Relaxed structures from a DFT study of the aqueous equilibrium [VO(H3SiO4)(OH)(H2O)3]⁺ ⇌ [VO(H3SiO4)(OH)2] + 2 H2O + H⁺; ligand, in any protonation state: silicate

They can include metastable forms and fragments. Learned potentials proposed many of the starting structures.

A dissolved species (10 H, 9 O, 1 Si and 1 V atoms, charge +1, singlet), relaxed in B3LYP-D4 in a continuum of water:
21
pbc="F F F"
V -0.376 -0.824 -1.033
O 1.264 -0.266 -0.573
Si 1.999 0.676 0.538
O 1.568 2.248 0.462
O 3.598 0.576 0.266
O 1.529 -0.023 1.955
O -2.407 -1.321 -0.767
O -1.139 1.032 0.172
O -0.786 0.274 -2.365
O -0.108 -2.185 -1.761
O -0.45 -1.561 0.948
H 0.608 2.408 0.496
H 1.625 0.438 2.802
H -0.863 -0.102 -3.259
H -1.328 -1.593 1.363
H -3.007 -0.564 -0.657
H 4.202 1.226 0.655
H -2.777 -1.861 -1.487
H -1.718 1.623 -0.337
H -1.594 0.883 1.017
H 0.159 -1.085 1.566

A dissolved species (10 H, 9 O, 1 Si and 1 V atoms, charge +1, singlet), relaxed in B3LYP-D4 in a continuum of water:
21
pbc="F F F"
V 0.281 -0.987 -0.97
O 1.378 0.239 -0.256
Si 1.342 1.504 0.771
O 2.875 2.02 0.931
O 0.73 0.827 2.144
O 0.434 2.757 0.255
O -1.379 -2.25 -1.195
O -1.438 0.474 -0.36
O -0.092 -0.257 -2.543
O 1.247 -2.168 -1.327
O -0.079 -1.513 1.058
H 3.066 2.857 1.382
H -0.488 2.536 0.034
H 0.228 -0.711 -3.342
H -0.951 -1.873 1.29
H -1.318 -3.135 -0.793
H 0.356 1.373 2.853
H -2.24 -1.883 -0.931
H -2.051 0.701 -1.078
H -1.996 0.249 0.402
H 0.096 -0.76 1.676

A dissolved species (10 H, 9 O, 1 Si and 1 V atoms, charge +1, singlet), relaxed in B3LYP-D4 in a continuum of water:
21
pbc="F F F"
V -1.209 0.765 -0.408
O 0.542 1.167 -0.393
Si 1.986 0.559 0.048
O 2.271 -0.901 -0.641
O 1.802 0.283 1.654
O 3.099 1.674 -0.345
O -0.935 0.392 1.653
O -1.921 2.152 -0.241
O -2.929 -0.312 0.122
O -1.507 0.463 -2.133
O -0.54 -1.476 -0.479
H 2.648 -0.953 -1.533
H 4.045 1.476 -0.267
H 2.41 -0.292 2.145
H -3.751 0.207 0.065
H 0.007 0.248 1.913
H 0.416 -1.595 -0.656
H -1.174 -0.396 -2.452
H -0.719 -1.993 0.322
H -3.085 -1.126 -0.389
H -1.455 -0.345 2.015

A dissolved species (8 H, 8 O, 1 Si and 1 V atoms, charge +1, singlet), relaxed in B3LYP-D4 in a continuum of water:
18
pbc="F F F"
V 0.781 -0.333 -1.379
O -0.656 -0.362 -0.318
Si -1.465 0.223 0.972
O -1.092 -0.497 2.383
O -1.013 1.805 0.937
O -3.045 -0.03 0.695
O 2.544 -0.283 -1.387
O 0.785 1.671 -1.024
O 0.337 -0.374 -2.878
O 0.904 -2.341 -0.975
H -0.213 -0.367 2.773
H -1.195 2.424 1.66
H -3.684 0.018 1.422
H 3.031 -0.22 -0.543
H 0.199 1.97 -0.277
H 1.649 2.108 -0.934
H 1.787 -2.736 -0.874
H 0.344 -2.675 -0.253

A dissolved species (8 H, 8 O, 1 Si and 1 V atoms, charge +1, singlet), relaxed in B3LYP-D4 in a continuum of water:
18
pbc="F F F"
V 0.47 1.455 -0.576
O 0.403 -0.328 -0.514
Si -0.34 -1.694 -0.019
O 0.381 -2.121 1.376
O -0.32 -2.883 -1.128
O -1.898 -1.198 0.137
O 0.318 2.922 0.392
O 2.367 1.233 0.174
O 0.792 1.924 -2.033
O -1.564 1.344 -0.627
H 0.217 -2.996 1.761
H 0.46 -3.453 -1.217
H -2.645 -1.815 0.144
H 0.08 2.861 1.337
H 2.683 1.88 0.828
H 2.601 0.345 0.497
H -1.945 0.47 -0.344
H -2.061 2.055 -0.187

A dissolved species (8 H, 8 O, 1 Si and 1 V atoms, charge +1, singlet), relaxed in B3LYP-D4 in a continuum of water:
18
pbc="F F F"
V 1.5 -0.428 0.585
O -0.488 0.994 -2.585
Si -1.239 0.035 -1.527
O -0.051 -0.868 -0.754
O -2.259 -0.943 -2.31
O -1.872 0.806 -0.236
O 2.483 0.067 2.302
O -0.142 0.161 1.692
O 2.3 0.569 -0.367
O 2.125 -1.896 0.479
H -2.918 -1.473 -1.833
H -2.411 1.609 -0.316
H 2.329 -0.492 3.085
H -0.011 0.749 2.456
H 0.096 -1.766 -1.105
H 2.428 0.993 2.6
H -0.919 0.505 1.18
H -0.951 1.376 -3.347

A dissolved species (8 H, 8 O, 1 Si and 1 V atoms, charge +1, singlet), relaxed in B3LYP-D4 in a continuum of water:
18
pbc="F F F"
V 0.767 -1.234 -0.792
O -0.436 -0.822 0.472
Si -1.045 0.54 1.147
O -1.704 1.283 -0.154
O -2.101 0.284 2.35
O 0.287 1.251 1.765
O 1.942 -0.636 -1.968
O -0.723 -0.625 -2.056
O 0.816 -2.79 -0.922
O 2.104 -0.769 0.69
H -2.297 2.047 -0.082
H -3.01 0.005 2.157
H 0.25 1.988 2.393
H 2.092 0.324 -2.072
H -1.281 0.092 -1.677
H -0.456 -0.346 -2.95
H 3.007 -0.535 0.41
H 1.788 -0.056 1.288

A dissolved species with 12 outer waters (34 H, 21 O, 1 Si and 1 V atoms, charge +1, singlet), relaxed in B3LYP-D4 in a continuum of water:
57
pbc="F F F"
V 0.52 -0.436 -0.924
O 1.93 0.487 -0.26
Si 2.403 1.346 1.044
O 1.367 2.626 1.225
O 3.916 1.9 0.936
O 2.273 0.295 2.291
O -1.252 -1.36 -0.943
O -0.729 1.191 0.339
O 0.05 0.58 -2.288
O 1.23 -1.659 -1.612
O 0.457 -1.319 1.076
H 0.451 2.35 0.962
H 2.171 0.63 3.231
H 0.057 0.11 -3.189
H -0.427 -1.202 1.503
H -2.128 -0.997 -0.644
H 4.132 2.679 0.347
H -1.281 -2.364 -1.063
H -1.42 1.573 -0.247
H -1.211 0.76 1.081
H 1.109 -0.882 1.681
O 1.991 1.28 4.736
H 1.67 2.192 4.52
H 1.264 0.859 5.22
O -0.265 -3.366 -3.923
H -0.573 -3.599 -3.014
H -0.843 -3.861 -4.523
O -2.451 1.777 -1.703
H -2.641 2.659 -2.059
H -1.666 1.446 -2.188
O 1.263 3.745 3.791
H 1.231 3.441 2.857
H 0.36 4.035 3.993
O -1.095 -3.904 -1.335
H -1.898 -4.454 -1.166
H -0.429 -4.13 -0.639
O 0.057 -0.733 -4.537
H -0.107 -1.688 -4.319
H -0.686 -0.466 -5.1
O 4.397 4.011 -0.617
H 5.121 4.561 -0.28
H 3.569 4.523 -0.436
O 0.814 -4.08 0.606
H 0.741 -3.133 0.86
H 0.593 -4.574 1.41
O -3.335 -5.433 -0.928
H -3.962 -5.349 -1.665
H -3.846 -5.172 -0.145
O -1.984 -0.536 2.066
H -2.308 -0.407 2.97
H -2.769 -0.548 1.479
O 1.939 5.054 -0.022
H 1.672 4.243 0.466
H 1.937 5.761 0.642
O -3.58 -0.28 -0.218
H -4.365 -0.714 -0.585
H -3.436 0.528 -0.758

A dissolved species with 12 outer waters (34 H, 21 O, 1 Si and 1 V atoms, charge +1, singlet), relaxed in B3LYP-D4 in a continuum of water:
57
pbc="F F F"
V -0.525 0.273 -1.866
O 0.586 1.685 -1.725
Si 0.922 2.93 -0.7
O -0.371 3.931 -0.642
O 2.193 3.789 -1.218
O 1.158 2.259 0.781
O -1.919 -1.118 -1.288
O -1.986 1.694 -0.633
O -1.56 0.738 -3.232
O 0.398 -0.82 -2.55
O 0.042 -0.113 0.077
H -1.198 3.402 -0.591
H 2.072 1.915 1.033
H -2.457 1.122 -3.066
H -0.537 -0.632 0.7
H -2.836 -0.823 -1.038
H 3.08 3.678 -0.773
H -2.025 -1.851 -1.961
H -2.798 1.854 -1.16
H -2.303 1.35 0.237
H 0.4 0.673 0.556
O 1.161 -1.88 3.107
H 1.183 -2.572 3.786
H 1.599 -2.278 2.309
O -4.399 -0.392 -0.526
H -5.02 -1.119 -0.367
H -4.138 -0.048 0.36
O 3.58 -0.724 -0.41
H 4.469 -1.006 -0.67
H 3.172 -1.515 0.02
O 0.451 -3.368 -1.075
H -0.424 -3.326 -0.659
H 0.482 -2.569 -1.634
O -1.267 -1.456 1.963
H -1.628 -2.318 1.705
H -0.45 -1.649 2.493
O -3.047 0.596 1.639
H -3.289 1.105 2.427
H -2.433 -0.115 1.938
O 2.305 -2.825 0.83
H 2.865 -3.608 0.948
H 1.62 -3.084 0.158
O -2.168 -3.116 -3.013
H -1.36 -3.648 -2.921
H -2.156 -2.81 -3.935
O 4.529 3.418 0.03
H 4.776 4.171 0.588
H 4.293 2.693 0.656
O 2.958 0.12 3.819
H 2.286 -0.572 3.608
H 2.502 0.743 4.404
O -4.048 1.543 -2.428
H -4.455 0.852 -1.857
H -4.756 2.14 -2.712
O 3.508 1.28 1.404
H 3.377 0.881 2.301
H 3.588 0.52 0.771

A dissolved species (5 H, 7 O, 1 Si and 1 V atoms, singlet), relaxed in B3LYP-D4 in a continuum of water:
14
pbc="F F F"
V 0.228 -1.525 0.994
O 0.198 0.448 -2.19
Si -0.153 1.222 -0.797
O 0.002 0.135 0.407
O 0.894 2.417 -0.411
O -1.685 1.778 -0.934
O 1.675 -1.591 2.009
O 0.391 -2.503 -0.229
O -1.177 -2 1.956
H 0.05 0.894 -3.037
H 0.918 3.219 -0.956
H -2.031 2.382 -0.259
H 2.443 -2.137 1.763
H -1.752 -2.737 1.684

A dissolved species (9 H, 9 O, 1 Si and 1 V atoms, singlet), relaxed in B3LYP-D4 in a continuum of water:
20
pbc="F F F"
V -0.679 -1.166 -0.845
O -0.21 1.454 1.745
Si -0.764 1.907 0.249
O -1.291 0.536 -0.404
O -1.919 3.062 0.358
O 0.41 2.659 -0.614
O 0.694 -2.79 -0.764
O -0.567 -1.125 -2.46
O -1.952 -2.095 -0.495
O 0.083 -1.227 1.323
O 1.454 -0.041 -0.806
H 0.288 2.085 2.286
H -2.718 2.871 0.87
H 1.11 2.04 -0.889
H 1.177 -2.817 0.08
H 1.371 -2.761 -1.46
H 0.067 -0.311 1.689
H -0.541 -1.732 1.868
H 1.926 -0.231 -1.631
H 2.059 -0.318 -0.099

A dissolved species (7 H, 8 O, 1 Si and 1 V atoms, singlet), relaxed in B3LYP-D4 in a continuum of water:
17
pbc="F F F"
V -0.217 -0.371 1.461
O 0.958 0.507 0.33
Si 1.483 0.719 -1.173
O 0.096 0.623 -2.073
O 2.606 -0.359 -1.676
O 2.268 2.136 -1.389
O -0.174 0.549 2.786
O 0.519 -1.774 1.761
O -2.088 -1.277 2.048
O -1.571 -0.049 -0.109
H 1.834 2.953 -1.102
H 2.378 -1.301 -1.675
H -2.267 -0.708 -0.267
H -1.984 -1.822 2.846
H 0.112 0.641 -3.041
H -1.157 0.175 -0.982
H -2.795 -0.643 2.257

A dissolved species (9 H, 9 O, 1 Si and 1 V atoms, singlet), relaxed in B3LYP-D4 in a continuum of water:
20
pbc="F F F"
V 0.666 -1.105 -0.28
O -2.302 0.606 -2.35
Si -1.33 1.259 -1.204
O 0.079 0.506 -1.012
O -2.042 1.214 0.289
O -1.161 2.793 -1.752
O 1.543 -2.255 1.286
O -0.596 -2.082 -0.529
O 1.828 -1.585 -1.3
O -0.299 -0.375 1.667
O 2.194 0.382 0.766
H -2.943 1.549 0.412
H -0.609 3.405 -1.243
H 1.93 -3.092 0.979
H -2.539 -0.33 -2.269
H -1.052 0.199 1.399
H 2.29 1.166 0.202
H 0.923 -2.488 1.997
H 3.087 0.011 0.838
H 0.332 0.22 2.104

A dissolved species with 12 outer waters (29 H, 19 O, 1 Si and 1 V atoms, singlet), relaxed in B3LYP-D4 in a continuum of water:
50
pbc="F F F"
V 1.636 -2.042 1.802
O 2.031 0.524 -0.904
Si 1.477 0.907 0.581
O 1.909 -0.279 1.632
O 2.15 2.282 1.133
O -0.158 1.036 0.53
O 3.173 -2.864 1.87
O 0.819 -2.519 0.517
O 0.708 -2.366 3.242
H 1.418 0.291 -1.669
H 1.874 3.1 0.636
H -0.6 1.796 1.035
H 3.59 -3.205 1.005
H -0.295 -2.535 3.159
O -1.601 1.365 -1.791
H -1.088 1.2 -0.966
H -2.273 0.652 -1.791
O -3.658 1.434 2.174
H -4.419 1.63 1.606
H -3.249 0.622 1.785
O 0.481 -0.096 -2.927
H -0.289 0.483 -2.726
H 0.161 -0.997 -2.691
O -1.439 2.994 1.672
H -2.297 2.543 1.865
H -1.588 3.502 0.845
O -2.901 -1.142 -1.509
H -2.133 -1.717 -1.742
H -3.693 -1.618 -1.799
O 4.254 -1.026 -1.41
H 3.459 -0.475 -1.216
H 4.391 -0.945 -2.366
O -2.262 -0.7 1.132
H -2.591 -0.927 0.229
H -1.429 -0.206 0.964
O -1.842 -2.713 2.883
H -2.046 -1.987 2.235
H -2.366 -2.509 3.673
O 4.174 -3.548 -0.427
H 5.091 -3.86 -0.37
H 4.226 -2.646 -0.843
O -0.532 -2.48 -1.937
H -0.464 -3.341 -2.376
H -0.064 -2.578 -1.079
O -1.439 3.992 -0.929
H -1.651 3.142 -1.379
H -1.945 4.679 -1.388
O 1.242 4.387 -0.289
H 1.738 4.506 -1.113
H 0.306 4.253 -0.571

A dissolved species with 12 outer waters (29 H, 19 O, 1 Si and 1 V atoms, singlet), relaxed in B3LYP-D4 in a continuum of water:
50
pbc="F F F"
V -0.088 -2.021 1.875
O -1.287 -0.691 -1.498
Si -1.057 0.255 -0.185
O -0.99 -0.633 1.188
O 0.377 1.048 -0.282
O -2.327 1.271 -0.138
O 0.514 -1.611 3.456
O 1.135 -2.316 0.878
O -1.141 -3.395 1.954
H -0.506 -0.865 -2.09
H 0.612 1.47 -1.148
H -2.317 1.969 0.59
H 1.45 -1.211 3.526
H -1.316 -3.966 1.105
O 1.955 1.554 1.861
H 1.45 1.364 1.031
H 2.536 2.301 1.654
O 2.832 -0.439 3.485
H 2.615 0.279 2.838
H 3.514 -0.978 3.055
O -3.152 -2.733 -1.36
H -2.504 -2.001 -1.482
H -3.498 -2.918 -2.246
O 0.808 -3.989 -1.416
H 0.627 -3.376 -2.146
H 1.01 -3.404 -0.659
O -1.685 3.2 -2.233
H -2.062 2.531 -1.627
H -0.864 2.786 -2.571
O -0.261 2.134 3.431
H 0.572 1.971 2.929
H -0.009 2.734 4.148
O 2.824 -1.127 -1.059
H 3.054 -0.223 -0.793
H 2.305 -1.48 -0.308
O -2.134 3.157 1.684
H -1.452 2.844 2.327
H -1.682 3.831 1.124
O -1.6 -4.67 -0.217
H -0.755 -4.544 -0.712
H -2.223 -4.039 -0.659
O -0.992 4.898 -0.156
H -1.175 4.339 -0.952
H -0.026 4.938 -0.095
O 0.93 -0.879 -2.991
H 1.675 -1.029 -2.351
H 1.06 -1.501 -3.723
O 0.777 1.874 -2.824
H 1.58 2.348 -3.091
H 0.894 0.944 -3.127

A dissolved species with 12 outer waters (33 H, 21 O, 1 Si and 1 V atoms, singlet), relaxed in B3LYP-D4 in a continuum of water:
56
pbc="F F F"
V 0.074 -2.142 -0.199
O -2.793 -0.154 -2.242
Si -1.612 0.464 -1.306
O -0.347 -0.516 -1.06
O -2.18 0.841 0.202
O -1.139 1.819 -2.103
O 0.787 -3.172 1.419
O -1.322 -2.962 -0.35
O 1.094 -2.815 -1.248
O -0.918 -1.081 1.69
O 1.91 -0.835 0.604
H -2.943 1.481 0.269
H -0.349 2.296 -1.723
H 1.503 -3.85 1.242
H -3.266 -0.954 -1.889
H -1.522 -0.389 1.341
H 2.096 -0.172 -0.099
H 0.097 -3.526 2.033
H 2.71 -1.414 0.605
H -0.267 -0.593 2.244
O -0.193 2.459 1.523
H -0.921 1.917 1.156
H 0.321 1.827 2.07
O -4.102 2.699 0.216
H -4.115 3.216 1.037
H -3.706 3.297 -0.462
O 0.895 3.121 -0.909
H 0.607 2.923 0.018
H 0.571 4.037 -1.085
O 2.056 0.675 -1.715
H 1.171 0.246 -1.709
H 1.868 1.62 -1.54
O 4.162 -2.362 0.199
H 4.975 -2.131 0.673
H 4.247 -1.955 -0.704
O 2.844 -4.695 0.795
H 3.284 -5.129 1.541
H 3.424 -3.932 0.556
O -0.377 5.522 -1.441
H -0.453 6.099 -0.665
H -1.268 5.113 -1.543
O -2.733 4.05 -1.785
H -2.235 3.237 -2.038
H -3.255 4.291 -2.565
O -1.411 -3.498 2.943
H -1.473 -2.561 2.648
H -1.293 -3.454 3.904
O 1.109 0.38 2.841
H 1.613 -0.053 2.106
H 1.599 0.216 3.66
O 4.11 -1.126 -2.219
H 3.442 -0.414 -2.091
H 4.918 -0.672 -2.499
O -3.862 -2.39 -1.167
H -4.424 -2.199 -0.401
H -3.007 -2.702 -0.786

A dissolved species with 12 outer waters (33 H, 21 O, 1 Si and 1 V atoms, singlet), relaxed in B3LYP-D4 in a continuum of water:
56
pbc="F F F"
V 1.121 -1.233 -0.333
O -2.324 0.295 -2.325
Si -1.171 0.959 -1.38
O 0.113 0.001 -1.264
O -1.742 1.193 0.159
O -0.751 2.406 -2.042
O 2.197 -1.896 1.318
O 0.192 -2.563 -0.409
O 2.364 -1.512 -1.361
O -0.015 -0.501 1.462
O 2.368 0.739 0.288
H -2.62 1.647 0.27
H 0.065 2.795 -1.619
H 3.035 -2.402 1.1
H -3.286 0.371 -2.039
H -0.763 0.069 1.179
H 2.301 0.952 1.243
H 1.633 -2.536 1.825
H 3.314 0.546 0.1
H 0.51 0.062 2.078
O 3.549 -3.934 -1.746
H 4.208 -3.866 -2.454
H 3.079 -3.066 -1.747
O 1.458 1.362 2.804
H 1.693 1.441 3.74
H 0.858 2.116 2.587
O -2.293 -2.499 -1.684
H -2.258 -1.597 -2.065
H -1.431 -2.597 -1.225
O -4.806 0.415 -1.408
H -4.726 1.187 -0.808
H -4.736 -0.377 -0.821
O 4.329 -3.39 0.816
H 5.181 -2.928 0.834
H 4.19 -3.65 -0.129
O -4.334 -1.891 0.052
H -3.563 -2.173 -0.503
H -3.955 -1.682 0.919
O 4.751 -0.223 -0.762
H 5.267 -0.779 -0.159
H 4.038 -0.811 -1.096
O 1.388 3.21 -0.614
H 0.886 3.415 0.203
H 1.821 2.352 -0.398
O -4.034 2.593 0.158
H -4.388 3.012 0.956
H -3.688 3.323 -0.419
O -2.817 4.265 -1.61
H -2.44 5.077 -1.239
H -2.041 3.692 -1.811
O 0.441 -3.755 2.216
H 0.02 -3.59 1.35
H -0.203 -3.435 2.867
O -0.271 3.127 1.661
H -0.86 2.486 1.206
H -0.856 3.777 2.079
